Relaxed point defects in Nd3HoO6 (R-3)

Each is one defect in a periodic cell, named by the atoms that it adds and removes. Nearby atoms may have rearranged, and its site needn't be the most stable one. Unless it was free, the lattice is the bulk crystal's, which may come from another functional.

O in place of one Nd atom (Ho6Nd17O37, charge -5), loosely relaxed in r2SCAN:
60
Lattice="4.9775 -8.6212 0 -4.9775 -8.6212 0 0 0 -11.5858" pbc="T T T"
O -2.609 -7.664 -11.573
Ho -4.862 -8.466 -11.446
O -1.229 -12.738 -10.924
O 1.892 -11.774 -10.755
O -0.704 -9.646 -10.64
O 3.068 -8.788 -10.615
Nd -2.667 -5.658 -10.154
O 0.646 -1.661 -10.224
Nd 1.011 -8.011 -10.117
Nd 1.56 -3.863 -10.099
Ho -0.018 -11.53 -9.587
O -4.193 -7.363 -9.616
Nd 3.4 -10.632 -9.244
Nd -2.572 -8.915 -9.196
O 1.517 -5.976 -9.195
O -0.723 -4.17 -9.163
O -1.176 -7.102 -8.988
O -2.026 -11.263 -8.485
O 1.215 -9.829 -8.495
O 1.019 -13.054 -8.404
Ho -0.07 -5.722 -7.751
O 3.736 -10.184 -6.885
O -3.034 -8.873 -6.799
O -0.85 -15.39 -6.552
Nd 0.806 -13.802 -6.332
Nd 1.51 -9.511 -6.253
O 1.003 -4.376 -6.279
Nd -2.508 -11.151 -6.249
O 0.607 -7.325 -6.245
O -1.779 -5.51 -6.226
Ho 4.936 -8.579 -5.721
O 1.636 -11.693 -5.261
O -0.678 -9.87 -5.298
Nd -1.586 -7.677 -5.264
Nd 2.399 -6.086 -5.273
Nd -1.023 -3.453 -5.339
O -1.13 -12.793 -5.222
O 0.714 -1.903 -4.728
O 2.924 -8.426 -4.56
O -3.763 -7.065 -4.585
Ho -0.043 -11.407 -3.799
O -0.862 -3.957 -3.114
O -1.205 -7.311 -2.999
O 1.951 -5.985 -2.984
Nd 0.847 -2.362 -2.462
O 0.614 -13.04 -2.431
O -1.763 -11.227 -2.417
O 0.962 -10.06 -2.358
Nd -3.412 -6.65 -2.26
Nd 2.492 -8.284 -2.237
O -3.522 -8.951 -1.885
Ho -0.048 -5.719 -1.887
O 3.899 -10.01 -1.511
Nd -1.531 -13.397 -1.439
Nd 2.392 -11.746 -1.385
O -0.646 -15.57 -1.345
Nd -1.194 -9.098 -1.242
O -1.947 -5.269 -0.855
O 0.692 -7.522 -0.794
O 1.163 -4.173 -0.81

O in place of one Nd atom (Ho6Nd17O37, charge -2, atomic moments summing to 0.9 μB), loosely relaxed in r2SCAN:
60
Lattice="4.9775 -8.6212 0 -4.9775 -8.6212 0 0 0 -11.5858" pbc="T T T"
Ho 0.037 -17.169 -11.553
O 2.901 -9.041 -10.954
O -1.197 -12.706 -10.944
O 1.985 -11.756 -10.789
O -0.77 -9.57 -10.686
O -3.59 -7.353 -10.4
Nd 1.628 -3.703 -10.162
Nd 0.929 -7.985 -10.081
Nd -2.497 -5.405 -10.116
O 0.622 -1.564 -10.115
O 3.381 -8.16 -9.845
Ho 0.032 -11.5 -9.62
Nd 3.447 -10.624 -9.168
O 1.56 -5.872 -9.22
O -0.589 -4.153 -9.158
Nd -2.501 -8.912 -9.135
O -1.05 -7.072 -9.041
O 1.097 -13.051 -8.466
O -1.951 -11.221 -8.516
O 1.235 -9.82 -8.545
Ho -0.04 -5.698 -7.641
O 3.786 -10.206 -6.872
O -2.989 -8.828 -6.839
O -0.762 -15.386 -6.654
Nd 0.869 -13.784 -6.356
Nd -2.451 -11.132 -6.26
Nd 1.544 -9.509 -6.276
O 0.66 -7.313 -6.279
O 1.061 -4.36 -6.26
O -1.718 -5.499 -6.232
Ho -0.005 -17.203 -5.756
O -1.062 -12.8 -5.271
O 1.713 -11.699 -5.281
O -0.621 -9.873 -5.295
Nd -1.519 -7.694 -5.264
Nd 2.484 -6.085 -5.297
Nd -0.955 -3.427 -5.287
O 0.798 -1.85 -4.697
O 2.973 -8.409 -4.623
O -3.722 -7.06 -4.608
Ho 0.036 -11.461 -3.857
O -1.171 -7.351 -2.992
O 1.99 -5.984 -3.008
O -0.761 -3.924 -3.049
O -1.675 -11.226 -2.454
O 0.689 -13.063 -2.44
O 1.056 -10.113 -2.367
Nd -3.422 -6.646 -2.364
Nd 0.96 -2.281 -2.438
Nd 2.53 -8.265 -2.338
Ho 0.019 -5.726 -1.91
O 3.992 -9.975 -1.589
Nd -1.481 -13.41 -1.46
O -0.621 -15.611 -1.424
Nd 2.496 -11.801 -1.429
Nd -0.937 -9.199 -1.376
O -3.268 -8.874 -1.445
O 0.739 -7.532 -0.781
O -1.942 -5.451 -0.838
O 1.204 -4.124 -0.841

O in place of one Nd atom (Ho6Nd17O37, charge -4, atomic moments summing to 0.8 μB), loosely relaxed in r2SCAN:
60
Lattice="4.9775 -8.6212 0 -4.9775 -8.6212 0 0 0 -11.5858" pbc="T T T"
Ho -4.935 -8.556 -11.517
O -2.84 -7.68 -11.309
O -1.232 -12.719 -10.941
O 1.916 -11.773 -10.773
O -0.718 -9.629 -10.665
O 3.068 -8.782 -10.567
O 0.629 -1.648 -10.176
Nd 1.01 -7.994 -10.108
Nd -2.596 -5.535 -10.118
Nd 1.565 -3.855 -10.106
O -4.187 -7.288 -9.695
Ho -0.014 -11.522 -9.602
Nd 3.398 -10.628 -9.212
Nd -2.537 -8.937 -9.198
O 1.525 -5.959 -9.198
O -0.733 -4.18 -9.169
O -1.162 -7.105 -8.979
O -2.003 -11.244 -8.499
O 1.198 -9.828 -8.502
O 1.035 -13.058 -8.43
Ho -0.054 -5.728 -7.737
O 3.736 -10.185 -6.874
O -3.043 -8.858 -6.814
O -0.827 -15.392 -6.58
Nd 0.817 -13.797 -6.341
Nd -2.502 -11.143 -6.257
Nd 1.498 -9.512 -6.256
O 1.012 -4.366 -6.279
O 0.609 -7.323 -6.24
O -1.775 -5.507 -6.225
Ho 4.934 -8.581 -5.725
O 1.646 -11.696 -5.259
O -0.681 -9.87 -5.287
Nd -1.585 -7.679 -5.268
Nd 2.412 -6.083 -5.29
Nd -1.014 -3.451 -5.334
O -1.12 -12.796 -5.238
O 0.727 -1.891 -4.717
O 2.922 -8.423 -4.575
O -3.769 -7.057 -4.578
Ho -0.039 -11.432 -3.823
O -0.857 -3.943 -3.092
O -1.224 -7.328 -2.985
O 1.938 -5.989 -2.999
Nd 0.869 -2.35 -2.462
O 0.618 -13.053 -2.431
O -1.748 -11.237 -2.422
O 0.94 -10.074 -2.336
Nd 2.472 -8.275 -2.281
Nd -3.446 -6.657 -2.294
Ho -0.049 -5.724 -1.902
O -3.435 -8.954 -1.784
O 3.911 -9.991 -1.511
O -0.666 -15.601 -1.386
Nd -1.536 -13.41 -1.442
Nd 2.408 -11.768 -1.408
Nd -1.118 -9.149 -1.285
O -1.968 -5.333 -0.855
O 0.677 -7.532 -0.8
O 1.156 -4.169 -0.82

O in place of one Ho atom (Ho5Nd18O37, charge +1, atomic moments summing to 1.7 μB), loosely relaxed in r2SCAN:
60
Lattice="4.9775 -8.6212 0 -4.9775 -8.6212 0 0 0 -11.5858" pbc="T T T"
O -0.093 -0.728 -11.557
O -1.206 -13.113 -10.763
O 1.906 -11.726 -10.753
O -0.801 -9.62 -10.776
O 0.489 -1.582 -10.584
Nd 1.52 -3.901 -10.178
Nd 0.888 -8.018 -10.115
Nd -2.479 -5.385 -10.106
O 3.182 -8.424 -9.986
O -3.881 -7.197 -10.017
Ho -0.07 -11.493 -9.656
Nd -0.894 -15.007 -9.224
Nd 3.346 -10.585 -9.161
Nd -2.57 -8.864 -9.244
O 1.686 -5.98 -9.184
O -0.629 -4.116 -9.182
O -1.072 -7.1 -9.13
O -2.153 -11.217 -8.667
O 0.756 -13.265 -8.544
O 1.157 -9.928 -8.534
Ho 0.002 -5.715 -7.7
O -0.777 -15.396 -6.899
O 3.778 -10.207 -6.905
O -2.999 -8.845 -6.937
Nd 0.941 -13.776 -6.288
Nd -2.462 -11.128 -6.322
Nd 1.531 -9.504 -6.252
O 0.655 -7.32 -6.295
O -1.699 -5.483 -6.291
O 1.069 -4.372 -6.277
Ho 0.013 -17.216 -5.798
O -1.051 -12.825 -5.296
O 1.72 -11.713 -5.29
O -0.642 -9.883 -5.287
Nd -1.527 -7.693 -5.315
Nd 2.476 -6.078 -5.317
Nd -0.934 -3.428 -5.294
O 3.024 -8.374 -4.653
O -3.762 -7.02 -4.686
O 0.814 -1.83 -4.69
Ho 0.029 -11.481 -3.889
O -1.173 -7.349 -3.017
O 1.949 -6.001 -3.034
O -0.797 -3.799 -2.965
O 0.668 -13.056 -2.402
O -1.661 -11.259 -2.418
O 1.171 -10.135 -2.405
Nd 2.58 -8.176 -2.369
Nd -3.492 -6.679 -2.373
Nd 1.046 -2.311 -2.421
Ho -0.012 -5.727 -1.934
O -0.644 -15.609 -1.59
O -3.153 -8.884 -1.611
Nd -1.482 -13.468 -1.453
Nd -0.819 -9.205 -1.459
Nd 2.407 -11.903 -1.42
O 1.239 -4.17 -0.863
O -0.831 -1.467 -0.925
O 0.809 -7.543 -0.813
O -1.982 -5.506 -0.809

O in place of one Ho atom (Ho5Nd18O37, charge -1), loosely relaxed in r2SCAN:
60
Lattice="4.9775 -8.6212 0 -4.9775 -8.6212 0 0 0 -11.5858" pbc="T T T"
O -0.469 -0.936 -11.341
O -1.196 -13.111 -10.777
O 1.9 -11.711 -10.773
O -0.807 -9.618 -10.782
O 0.576 -1.639 -10.532
Nd 1.507 -3.868 -10.192
Nd 0.892 -8.005 -10.096
Nd -2.489 -5.374 -10.09
O -3.88 -7.148 -9.962
Ho -0.072 -11.478 -9.658
O 3.071 -8.327 -9.702
Nd -2.603 -8.852 -9.301
Nd -0.917 -15.003 -9.202
Nd 3.354 -10.512 -9.231
O 1.658 -5.918 -9.175
O -0.652 -4.111 -9.166
O -1.077 -7.092 -9.105
O -2.144 -11.215 -8.661
O 0.763 -13.223 -8.513
O 1.095 -9.966 -8.51
Ho -0.005 -5.688 -7.717
O -2.999 -8.849 -6.958
O -0.766 -15.369 -6.871
O 3.784 -10.198 -6.914
Nd 0.946 -13.771 -6.286
Nd -2.448 -11.119 -6.332
Nd 1.536 -9.51 -6.288
O 0.672 -7.31 -6.313
O -1.691 -5.465 -6.274
O 1.072 -4.355 -6.276
Ho -4.955 -8.589 -5.816
O -1.044 -12.815 -5.31
O 1.731 -11.705 -5.308
O -0.636 -9.879 -5.299
Nd -1.508 -7.677 -5.321
Nd 2.478 -6.063 -5.329
Nd -0.916 -3.403 -5.288
O 3.029 -8.362 -4.673
O -3.741 -7.04 -4.689
O 0.825 -1.81 -4.714
Ho 0.046 -11.484 -3.879
O -1.103 -7.298 -3.077
O 1.954 -6.008 -3.064
O -0.79 -3.813 -2.991
O 0.687 -13.094 -2.452
O -1.612 -11.286 -2.42
O 1.182 -10.151 -2.435
Nd 2.586 -8.19 -2.374
Nd 1.09 -2.263 -2.401
Nd -3.485 -6.781 -2.344
Ho 0.009 -5.722 -1.949
O -3.085 -8.921 -1.67
O -0.668 -15.611 -1.641
Nd -1.46 -13.485 -1.464
Nd -0.85 -9.181 -1.479
Nd 2.423 -11.92 -1.446
O -0.802 -1.63 -1.009
O 1.267 -4.181 -0.871
O 0.836 -7.528 -0.813
O -1.969 -5.524 -0.802

O in place of one Ho atom (Ho5Nd18O37, charge -3), loosely relaxed in r2SCAN:
60
Lattice="4.9775 -8.6212 0 -4.9775 -8.6212 0 0 0 -11.5858" pbc="T T T"
O -1.204 -13.107 -10.789
O 1.952 -11.712 -10.847
O -0.801 -9.647 -10.81
O 0.655 -1.62 -10.418
Nd 0.914 -8.018 -10.157
Nd -2.458 -5.376 -10.174
Nd 1.535 -3.811 -10.076
O 3.137 -8.365 -9.983
O -3.833 -7.163 -9.989
Ho -0.005 -11.493 -9.692
Nd -0.893 -15.044 -9.296
Nd 3.386 -10.498 -9.274
Nd -2.575 -8.879 -9.301
O -1.038 -7.098 -9.153
O -0.687 -4.19 -9.212
O 1.685 -5.963 -9.149
O 0.675 -1.799 -8.908
O 0.817 -13.256 -8.57
O -1.848 -11.307 -8.55
O 1.131 -9.914 -8.548
Ho -0.032 -5.723 -7.752
O -0.784 -15.385 -6.948
O 3.688 -10.184 -6.884
O -2.978 -8.808 -6.906
Nd -2.481 -11.106 -6.36
Nd 0.907 -13.77 -6.332
Nd 1.492 -9.518 -6.29
O 0.627 -7.313 -6.303
O -1.729 -5.478 -6.308
O 1.035 -4.35 -6.328
Ho 4.962 -8.604 -5.842
O -1.087 -12.825 -5.365
O 1.68 -11.722 -5.317
O -0.684 -9.875 -5.326
Nd -1.551 -7.67 -5.316
Nd 2.439 -6.059 -5.337
Nd -0.946 -3.412 -5.321
O 2.986 -8.325 -4.718
O -3.804 -7.01 -4.71
O 0.747 -1.8 -4.712
Ho -0.043 -11.486 -3.891
O -1.152 -7.31 -3.082
O 1.918 -5.911 -3.1
O -0.807 -3.96 -3.095
O 0.617 -13.06 -2.485
O -1.719 -11.258 -2.473
O 1.014 -10.121 -2.504
Nd 2.604 -8.275 -2.364
Nd -3.547 -6.734 -2.352
Nd 0.883 -2.184 -2.344
Ho -0.015 -5.724 -1.972
O 3.812 -10.059 -1.686
O -0.716 -15.511 -1.64
O -3.163 -8.867 -1.638
Nd -1.561 -13.423 -1.491
Nd 2.429 -11.833 -1.539
Nd -0.933 -9.177 -1.51
O -2.004 -5.521 -0.863
O 0.798 -7.546 -0.841
O 1.157 -4.13 -0.799

O in place of one Ho atom (Ho5Nd18O37, charge -5), loosely relaxed in r2SCAN:
60
Lattice="4.9775 -8.6212 0 -4.9775 -8.6212 0 0 0 -11.5858" pbc="T T T"
O 2.069 -11.725 -10.882
O -0.731 -9.67 -10.851
O 0.841 -1.8 -10.943
O -1.13 -13.104 -10.816
Nd -2.418 -5.418 -10.207
Nd 0.962 -8.043 -10.134
O 3.225 -8.354 -9.974
O -3.848 -7.18 -10.048
Nd 1.587 -3.739 -9.961
Ho 0.126 -11.479 -9.735
Nd -2.726 -9.022 -9.414
Nd -0.873 -14.994 -9.315
Nd 3.72 -10.475 -9.251
O -1.037 -7.142 -9.197
O -0.657 -4.217 -9.239
O 1.704 -5.996 -9.089
O 0.899 -13.278 -8.599
O -1.671 -11.335 -8.585
O 1.227 -9.91 -8.597
O 0.838 -1.942 -8.311
Ho -0.068 -5.741 -7.761
O -0.783 -15.332 -6.988
O -2.928 -8.617 -6.963
O 3.577 -10.169 -6.854
Nd -2.613 -11.035 -6.489
Nd 0.919 -13.737 -6.342
Nd 1.45 -9.538 -6.328
O 0.608 -7.325 -6.328
O -1.722 -5.428 -6.284
O 0.995 -4.379 -6.307
Ho 4.97 -8.612 -5.954
O -1.111 -12.816 -5.409
O -0.747 -9.858 -5.354
Nd -1.567 -7.649 -5.352
Nd 2.435 -6.034 -5.389
O 1.649 -11.71 -5.256
Nd -0.904 -3.335 -5.25
O 0.727 -1.727 -4.869
O 2.966 -8.296 -4.78
O -3.831 -6.967 -4.745
Ho -0.171 -11.461 -3.927
O -1.155 -7.275 -3.105
O 1.888 -5.902 -3.143
O -0.799 -3.899 -3.002
O 0.961 -10.089 -2.587
O 0.558 -13.035 -2.52
Nd 2.551 -8.242 -2.453
O -1.773 -11.237 -2.372
Nd -3.57 -6.689 -2.415
Ho -0.021 -5.702 -1.979
O -0.738 -15.519 -1.706
O 3.682 -10 -1.683
Nd 2.355 -11.821 -1.584
O -3.115 -8.729 -1.598
Nd 0.829 -2.095 -1.644
Nd -1.591 -13.433 -1.484
Nd -0.914 -9.139 -1.518
O 0.811 -7.556 -0.852
O -2.043 -5.509 -0.913
O 1.185 -4.32 -0.69

O in place of one Ho atom (Ho5Nd18O37, charge -2, atomic moments summing to 0.9 μB), loosely relaxed in r2SCAN:
60
Lattice="4.9775 -8.6212 0 -4.9775 -8.6212 0 0 0 -11.5858" pbc="T T T"
O -1.213 -13.128 -10.791
O 1.916 -11.719 -10.84
O -0.789 -9.647 -10.816
O 0.646 -1.586 -10.334
Nd 0.921 -8.024 -10.178
Nd -2.454 -5.379 -10.176
Nd 1.539 -3.866 -10.117
O 3.142 -8.411 -9.97
O -3.807 -7.185 -9.987
Ho -0.037 -11.508 -9.703
Nd -0.876 -15.073 -9.301
Nd -2.493 -8.848 -9.266
Nd 3.3 -10.538 -9.229
O -1.009 -7.07 -9.174
O 1.702 -5.963 -9.17
O -0.662 -4.158 -9.218
O 0.625 -1.663 -8.889
O 0.801 -13.26 -8.584
O -1.947 -11.281 -8.602
O 1.089 -9.927 -8.533
Ho -0.016 -5.717 -7.742
O -0.781 -15.39 -6.955
O 3.681 -10.189 -6.883
O -2.96 -8.804 -6.904
Nd 0.91 -13.772 -6.337
Nd -2.482 -11.108 -6.342
Nd 1.488 -9.514 -6.272
O 0.631 -7.307 -6.308
O -1.725 -5.476 -6.33
O 1.041 -4.348 -6.328
Ho -0.013 -17.217 -5.843
O -1.084 -12.821 -5.372
O 1.678 -11.726 -5.314
O -0.684 -9.874 -5.312
Nd -1.547 -7.664 -5.314
Nd 2.447 -6.058 -5.337
Nd -0.954 -3.418 -5.323
O 2.992 -8.325 -4.719
O -3.801 -7.006 -4.714
O 0.758 -1.808 -4.737
Ho -0.04 -11.491 -3.897
O -1.156 -7.3 -3.076
O 1.938 -5.923 -3.089
O -0.802 -3.948 -3.091
O 0.614 -13.075 -2.478
O -1.718 -11.263 -2.465
O 1.019 -10.127 -2.5
Nd 2.597 -8.281 -2.373
Nd -3.527 -6.736 -2.358
Nd 0.889 -2.188 -2.383
Ho -0.014 -5.725 -1.974
O 3.824 -10.058 -1.669
O -0.707 -15.532 -1.614
O -3.17 -8.872 -1.648
Nd -1.553 -13.428 -1.499
Nd 2.426 -11.828 -1.536
Nd -0.934 -9.18 -1.513
O -1.997 -5.509 -0.862
O 0.799 -7.545 -0.85
O 1.164 -4.119 -0.805

O in place of one Ho atom (Ho5Nd18O37, charge -4, atomic moments summing to 0.9 μB), loosely relaxed in r2SCAN:
60
Lattice="4.9775 -8.6212 0 -4.9775 -8.6212 0 0 0 -11.5858" pbc="T T T"
O 2.032 -11.711 -10.859
O -1.162 -13.104 -10.821
O -0.791 -9.664 -10.815
O 0.727 -1.681 -10.557
Nd -2.44 -5.397 -10.182
Nd 0.925 -8.042 -10.131
Nd 1.568 -3.771 -10.056
O 3.171 -8.345 -9.976
O -3.847 -7.171 -9.998
Ho 0.082 -11.482 -9.716
Nd -0.893 -15.011 -9.303
Nd 3.618 -10.47 -9.253
Nd -2.683 -8.956 -9.313
O -1.046 -7.127 -9.155
O -0.665 -4.214 -9.244
O 1.691 -5.973 -9.121
O 0.856 -13.272 -8.584
O -1.73 -11.362 -8.567
O 1.188 -9.91 -8.571
O 0.78 -1.942 -8.386
Ho -0.046 -5.729 -7.765
O -0.787 -15.377 -6.954
O -2.961 -8.712 -6.876
O 3.633 -10.164 -6.827
Nd -2.563 -11.083 -6.468
Nd 0.899 -13.761 -6.34
Nd 1.464 -9.524 -6.319
O 0.617 -7.316 -6.313
O -1.739 -5.462 -6.31
O 1.002 -4.367 -6.301
Ho 4.954 -8.599 -5.846
O -1.115 -12.816 -5.396
O -0.721 -9.872 -5.355
Nd 2.424 -6.044 -5.35
O 1.653 -11.721 -5.306
Nd -1.552 -7.657 -5.321
Nd -0.963 -3.397 -5.313
O 2.969 -8.301 -4.724
O -3.823 -6.983 -4.707
O 0.718 -1.785 -4.696
Ho -0.099 -11.47 -3.922
O -1.159 -7.306 -3.075
O 1.896 -5.91 -3.111
O -0.822 -3.962 -3.086
O 0.593 -13.048 -2.506
O -1.74 -11.252 -2.46
O 0.975 -10.109 -2.521
Nd 2.572 -8.268 -2.389
Nd -3.563 -6.724 -2.368
Nd 0.861 -2.178 -2.308
Ho -0.024 -5.723 -1.963
O -0.735 -15.514 -1.667
O 3.775 -10.05 -1.738
O -3.173 -8.85 -1.669
Nd 2.399 -11.824 -1.554
Nd -1.573 -13.422 -1.497
Nd -0.946 -9.171 -1.496
O -2.027 -5.519 -0.882
O 0.789 -7.547 -0.831
O 1.162 -4.158 -0.804

Nd in place of one O atom (Ho6Nd19O35, charge +1, atomic moments summing to 1.3 μB), loosely relaxed in r2SCAN:
60
Lattice="4.9775 -8.6212 0 -4.9775 -8.6212 0 0 0 -11.5858" pbc="T T T"
O -1.173 -12.853 -10.812
O 2.02 -11.667 -10.761
O -0.791 -9.601 -10.767
Nd 0.877 -8.013 -10.256
O -3.812 -7.23 -10.315
Nd -2.374 -5.374 -10.171
Nd 1.559 -3.74 -10.108
O 0.646 -1.586 -10.115
O 3.301 -8.36 -10.039
Ho 0.038 -11.363 -9.631
Nd -0.732 -14.719 -9.518
Nd 3.477 -10.655 -9.154
O -1.024 -7.088 -9.191
O 1.783 -6.012 -9.188
Nd -2.556 -8.893 -9.111
O -0.586 -4.159 -9.148
O 0.882 -13.246 -8.599
O -1.943 -11.179 -8.544
O 1.227 -9.833 -8.451
Nd 2.802 -7.867 -7.705
Ho 0.033 -5.752 -7.737
O 3.742 -10.172 -6.838
O -2.934 -8.9 -6.801
Nd 0.947 -13.823 -6.332
Nd -2.43 -11.179 -6.285
O 0.719 -7.38 -6.333
O -1.685 -5.546 -6.329
O 1.033 -4.379 -6.279
Nd 1.406 -9.733 -6.022
Ho -4.85 -8.713 -5.625
O -1.053 -12.889 -5.296
Nd -1.495 -7.692 -5.289
Nd -0.941 -3.504 -5.291
O 1.697 -11.889 -5.189
O -0.739 -9.942 -5.157
Nd 2.366 -5.937 -5.149
O 2.997 -8.296 -4.789
O -3.766 -7.025 -4.671
O 0.794 -1.926 -4.651
Ho -0.054 -11.61 -3.795
O -1.219 -7.341 -3.014
O -0.787 -3.936 -3.025
O 1.958 -5.986 -2.934
O 1.059 -10.142 -2.513
O -1.734 -11.308 -2.394
Nd 2.52 -8.289 -2.442
Nd -3.472 -6.671 -2.375
Nd 0.923 -2.341 -2.375
O 0.609 -13.121 -2.342
Ho -0.032 -5.75 -1.903
Nd 2.44 -11.822 -1.459
O 3.896 -9.974 -1.453
Nd -0.965 -9.231 -1.488
O -3.3 -8.89 -1.452
O -0.684 -15.663 -1.382
Nd -1.55 -13.464 -1.406
O 0.782 -7.624 -0.894
O -1.984 -5.483 -0.841
O 1.162 -4.172 -0.771
Ho -0.004 -0.04 -0.001

Nd in place of one O atom (Ho6Nd19O35, charge +3), relaxed in r2SCAN:
60
Lattice="4.9775 -8.6212 0 -4.9775 -8.6212 0 0 0 -11.5858" pbc="T T T"
O -1.117 -12.887 -10.783
O -0.731 -9.611 -10.776
O 2.043 -11.666 -10.731
Nd 0.838 -7.995 -10.369
O -3.817 -7.225 -10.282
Nd -2.341 -5.372 -10.212
Nd 1.586 -3.713 -10.101
O 0.671 -1.579 -10.089
O 3.272 -8.352 -9.996
Nd -0.661 -14.696 -9.556
Ho 0.085 -11.354 -9.596
Nd 3.526 -10.685 -9.153
O -0.978 -7.07 -9.236
O -0.544 -4.165 -9.18
Nd -2.51 -8.9 -9.124
O 1.882 -6.004 -8.998
O 0.883 -13.275 -8.593
O -1.909 -11.171 -8.545
O 1.291 -9.809 -8.366
Nd 2.584 -7.831 -7.821
Ho -0.032 -5.71 -7.716
O 3.727 -10.115 -6.864
O -2.976 -8.881 -6.836
O 0.75 -7.392 -6.418
Nd 0.971 -13.83 -6.31
Nd -2.439 -11.177 -6.294
O -1.681 -5.55 -6.291
O 1.033 -4.397 -6.254
Nd 1.435 -9.782 -5.93
Ho -4.884 -8.72 -5.645
O -1.053 -12.925 -5.341
Nd -1.525 -7.712 -5.292
Nd -0.923 -3.504 -5.253
O 1.696 -11.899 -5.182
O -0.719 -9.959 -5.189
Nd 2.371 -5.955 -5.12
O 2.965 -8.312 -4.77
O -3.792 -7.028 -4.694
O 0.778 -1.9 -4.657
Ho -0.087 -11.645 -3.787
O -1.242 -7.342 -3.036
O 1.955 -5.968 -2.955
O -0.797 -3.916 -3.016
O 1.051 -10.146 -2.561
O -1.753 -11.31 -2.406
Nd 2.524 -8.298 -2.43
Nd -3.493 -6.674 -2.382
Nd 0.912 -2.336 -2.369
O 0.59 -13.13 -2.345
Ho -0.055 -5.735 -1.931
Nd 2.418 -11.815 -1.459
Nd -0.982 -9.235 -1.532
Nd -1.564 -13.463 -1.402
O 3.883 -9.972 -1.426
O -3.311 -8.889 -1.438
O -0.707 -15.651 -1.307
O 0.759 -7.613 -0.944
O -1.999 -5.485 -0.864
O 1.166 -4.188 -0.748
Ho 0.003 -0.056 -0.003

Nd in place of one O atom (Ho6Nd19O35, charge +5), loosely relaxed in r2SCAN:
60
Lattice="4.9775 -8.6212 0 -4.9775 -8.6212 0 0 0 -11.5858" pbc="T T T"
Nd 0.991 -13.916 -11.516
Ho 0.036 -0.135 -11.482
O -1.145 -13.18 -10.954
O -0.829 -9.712 -10.778
O 1.945 -12.046 -10.7
O 3.279 -8.41 -10.215
Nd 0.902 -8.084 -10.199
O -3.929 -7.189 -10.196
Nd 1.492 -3.811 -10.211
O 0.645 -1.61 -10.189
Ho -0.064 -11.449 -9.57
O 1.726 -6.007 -9.293
Nd 3.445 -10.602 -9.173
Nd -2.497 -9.039 -9.165
Nd -2.267 -5.46 -9.056
Nd -1.053 -15.062 -9.027
O -0.477 -4.1 -9.007
O -0.931 -7.292 -8.917
O -2.031 -11.329 -8.596
O 1.215 -9.962 -8.611
O 0.581 -13.369 -8.489
Ho 0.354 -5.807 -7.643
O 3.744 -10.249 -6.951
O -3.02 -8.964 -6.953
O -0.886 -15.429 -6.823
O -1.795 -5.492 -6.761
Nd -2.471 -11.234 -6.272
Nd 1.539 -9.583 -6.295
Nd 0.789 -13.764 -6.194
O 0.735 -7.392 -6.233
O 1.11 -4.487 -6.136
Ho -0.022 -0.059 -5.869
Nd -1.485 -7.771 -5.563
Nd -0.945 -3.487 -5.421
O -0.64 -9.949 -5.343
O 1.696 -11.786 -5.196
Nd 2.484 -6.164 -5.154
O -1.093 -12.899 -5.097
O -3.715 -7.045 -4.911
O 0.734 -1.868 -4.812
O 3.01 -8.487 -4.638
Ho -0.024 -11.426 -3.876
O -1.13 -7.298 -3.233
O -0.802 -3.832 -3.115
O 2.087 -6.098 -2.873
Nd -3.248 -6.676 -2.775
Nd 0.823 -2.122 -2.584
O -1.835 -11.085 -2.526
Nd 2.307 -8.421 -2.449
O 0.974 -10.222 -2.306
O 0.521 -13.264 -2.147
Ho -0.02 -5.735 -1.976
Nd -1.805 -13.147 -1.643
O -3.44 -8.589 -1.556
Nd 2.617 -11.772 -1.539
O 3.869 -9.811 -1.458
Nd -1.046 -9.139 -1.421
O -1.992 -5.5 -1.041
O 0.654 -7.592 -0.865
O 1.049 -3.985 -0.926

Nd in place of one O atom (Ho6Nd19O35, charge -1, atomic moments summing to 1.2 μB), loosely relaxed in r2SCAN:
60
Lattice="4.9775 -8.6212 0 -4.9775 -8.6212 0 0 0 -11.5858" pbc="T T T"
O -1.201 -12.752 -10.852
O 2.021 -11.646 -10.76
O -0.82 -9.587 -10.765
O -3.731 -7.249 -10.43
O 3.281 -8.37 -10.178
Nd 0.858 -8.016 -10.226
Nd -2.367 -5.351 -10.141
Nd 1.57 -3.733 -10.112
O 0.658 -1.584 -10.129
Nd -0.711 -14.76 -9.643
Ho 0.021 -11.351 -9.62
O 1.757 -5.96 -9.278
Nd 3.488 -10.588 -9.13
Nd -2.616 -8.856 -9.05
O -1.034 -7.084 -9.144
O -0.596 -4.13 -9.092
O 0.856 -13.238 -8.628
O -1.958 -11.161 -8.518
O 1.23 -9.805 -8.487
Nd 2.797 -7.779 -7.767
Ho 0.088 -5.758 -7.723
O 3.701 -10.181 -6.796
O -2.898 -8.927 -6.745
Nd 0.906 -13.845 -6.366
O -1.694 -5.564 -6.359
O 0.703 -7.405 -6.276
Nd -2.431 -11.195 -6.246
O 1.042 -4.399 -6.244
Nd 1.451 -9.677 -5.988
Ho -4.895 -8.683 -5.693
O -1.06 -12.898 -5.253
Nd -1.495 -7.699 -5.282
Nd -0.963 -3.512 -5.327
O 1.694 -11.919 -5.202
Nd 2.423 -6.033 -5.167
O -0.754 -9.943 -5.11
O -3.774 -7.03 -4.662
O 0.771 -1.924 -4.681
O 2.982 -8.407 -4.585
Ho -0.014 -11.6 -3.819
O -1.22 -7.338 -3.001
O -0.799 -3.95 -3.046
O 1.976 -5.99 -2.918
O -1.731 -11.318 -2.413
O 1.053 -10.163 -2.438
Nd 2.522 -8.292 -2.356
Nd -3.466 -6.672 -2.379
Nd 0.924 -2.353 -2.43
O 0.624 -13.122 -2.338
Ho -0.022 -5.751 -1.911
O 3.925 -10.01 -1.458
Nd -0.971 -9.242 -1.477
O -3.298 -8.914 -1.516
O -0.656 -15.658 -1.373
Nd -1.536 -13.449 -1.417
Nd 2.451 -11.831 -1.44
O 0.733 -7.614 -0.88
O -1.96 -5.469 -0.826
O 1.155 -4.161 -0.791
Ho 0.036 -0.076 -0.022
